Relaxed structures: Pm-3m YPt3(111) on I4/mmm In(101)

1 cell of YPt3(111) on 3 of In(101), with [1-10] along [1-3-1]; the film is strained by −0.3% and −0.9% in the plane and +0.6% along its normal. The learned potential PET-MAD placed the film on the substrate, for up to three pairs of terminations. DFT then relaxed up to 6 Å on each side of the interface, with the rest of the substrate held and the rest of the film rigid, and the same atoms of each slab alone.

The strained slab of Pm-3m YPt3(111) alone (15 Pt and 5 Y atoms), relaxed in r2SCAN+rVV10:
20
Lattice="4.9605 2.8819 0 -4.9605 2.8819 0 0 0 23.04" pbc="T T F"
Y 4.15 2.852 6.632
Pt 1.677 1.401 6.858
Pt -0.824 2.852 6.858
Pt 1.677 4.303 6.858
Pt 2.503 2.852 9.148
Pt -0.001 1.394 9.152
Y -2.473 2.852 9.162
Pt -0.002 4.311 9.153
Pt -1.656 1.41 11.518
Pt -4.137 2.853 11.52
Y 0.822 2.852 11.519
Pt -1.659 4.292 11.519
Pt 1.659 1.393 13.882
Pt -0.852 2.853 13.882
Y 4.128 2.853 13.869
Pt 1.658 4.313 13.882
Pt -0.016 1.402 16.196
Pt 2.484 2.854 16.194
Pt -0.014 4.309 16.193
Y -2.49 2.856 16.446
